Relaxed surfaces of Ce3Ni2B2N3 (I4/mmm)

Miller indices refer to the conventional cell with roughly a = 3.6 Å, c = 20.3 Å. A slab's termination, or an adsorbate's site, needn't be the most stable one. Unless it was free, the lattice is the bulk crystal's, which may come from another functional.

A (001) slab (2 B, 3 Ce, 3 N and 2 Ni atoms, net moment 1.6 μB), relaxed in RPBE with the first 5 atoms held:
10
Lattice="3.6072 0 0 0 3.6072 0 0 0 23.3467" pbc="T T F"
Ce 0 0 6.611
N 1.804 1.804 6.698
N 0 0 8.968
Ce 1.804 1.804 9.131
B 0 0 10.442
Ni 1.804 0 11.637
Ni 0 1.804 11.637
B 1.804 1.804 12.833
Ce 0 0 14.088
N 1.804 1.804 14.307

A (001) slab (2 B, 3 Ce, 3 N and 2 Ni atoms, net moment 1.5 μB), relaxed in RPBE with the first 6 atoms held:
10
Lattice="3.6072 0 0 0 3.6072 0 0 0 23.3467" pbc="T T F"
N 1.804 1.804 6.54
Ce 0 0 6.759
B 1.804 1.804 8.014
Ni 1.804 0 9.209
Ni 0 1.804 9.209
B 0 0 10.404
Ce 1.804 1.804 11.675
N 0 0 11.896
N 1.804 1.804 14.128
Ce 0 0 14.224

A (001) slab with H added as an adsorbate (4 B, 6 Ce, 1 H, 6 N and 4 Ni atoms, net moment 3.5 μB), relaxed in RPBE with the first 12 atoms held:
21
Lattice="3.6072 3.6072 0 -3.6072 3.6072 0 0 0 23.3467" pbc="T T F"
N -1.804 1.804 6.54
N 1.804 1.804 6.54
Ce 0 0 6.759
Ce 0 3.607 6.759
B -1.804 1.804 8.014
B 1.804 1.804 8.014
Ni 0 1.804 9.209
Ni -1.804 3.607 9.209
Ni 1.804 3.607 9.209
Ni 0 5.411 9.209
B 0 0 10.404
B 0 3.607 10.404
Ce -1.804 1.804 11.642
Ce 1.804 1.804 11.673
N 0 0 11.894
N 0 3.607 11.894
N 1.804 1.804 14.135
Ce 0 0 14.2
Ce 0 3.607 14.2
N -1.804 1.804 14.379
H -1.804 1.804 15.431

A (001) slab with H added as an adsorbate (4 B, 6 Ce, 1 H, 6 N and 4 Ni atoms, net moment 2.6 μB), relaxed in RPBE with the first 10 atoms held:
21
Lattice="3.6072 3.6072 0 -3.6072 3.6072 0 0 0 23.3467" pbc="T T F"
Ce 0 0 6.611
Ce 0 3.607 6.611
N -1.804 1.804 6.698
N 1.804 1.804 6.698
N 0 0 8.968
N 0 3.607 8.968
Ce -1.804 1.804 9.131
Ce 1.804 1.804 9.131
B 0 0 10.442
B 0 3.607 10.442
Ni 0.002 1.804 11.636
Ni -1.804 3.625 11.645
Ni 1.804 3.59 11.642
Ni -0.002 5.411 11.636
B 1.804 1.833 12.818
B 1.804 5.391 12.799
Ce -3.591 3.596 14.013
Ce -0.016 3.596 14.013
N 1.804 5.388 14.274
N -1.804 5.258 14.374
H 1.804 2.336 15.171

A (001) slab with CH3 added as an adsorbate (4 B, 1 C, 6 Ce, 3 H, 6 N and 4 Ni atoms, net moment 0.2 μB), relaxed in RPBE with the first 10 atoms held:
24
Lattice="3.6072 3.6072 0 -3.6072 3.6072 0 0 0 23.3467" pbc="T T F"
Ce 0 0 6.611
Ce 0 3.607 6.611
N -1.804 1.804 6.698
N 1.804 1.804 6.698
N 0 0 8.968
N 0 3.607 8.968
Ce -1.804 1.804 9.131
Ce 1.804 1.804 9.131
B 0 0 10.442
B 0 3.607 10.442
Ni -0.002 1.812 11.631
Ni -1.796 3.607 11.642
Ni 1.795 3.606 11.615
Ni -0.002 5.402 11.625
B -1.803 1.805 12.804
B -1.804 5.408 12.804
Ce 3.607 3.606 14.084
N 1.808 1.848 14.252
N 1.788 5.362 14.251
Ce -0.01 3.605 14.417
C -0.267 3.546 16.883
H -1.314 3.615 17.225
H 0.16 2.612 17.293
H 0.288 4.39 17.331

A (001) slab with CH3 added as an adsorbate (4 B, 1 C, 6 Ce, 3 H, 6 N and 4 Ni atoms, net moment 3.6 μB), relaxed in RPBE with the first 12 atoms held:
24
Lattice="3.6072 3.6072 0 -3.6072 3.6072 0 0 0 23.3467" pbc="T T F"
N -1.804 1.804 6.54
N 1.804 1.804 6.54
Ce 0 0 6.759
Ce 0 3.607 6.759
B -1.804 1.804 8.014
B 1.804 1.804 8.014
Ni 0 1.804 9.209
Ni -1.804 3.607 9.209
Ni 1.804 3.607 9.209
Ni 0 5.411 9.209
B 0 0 10.404
B 0 3.607 10.404
Ce -1.802 1.804 11.641
Ce 1.804 1.804 11.674
N -3.606 3.606 11.895
N 0.001 3.608 11.895
N -1.801 5.411 14.146
Ce -0.008 3.604 14.204
Ce 3.599 3.61 14.204
N -1.772 1.804 14.402
C -1.728 1.804 15.862
H -1.217 2.688 16.347
H 2.39 4.527 16.347
H 0.873 5.411 16.369
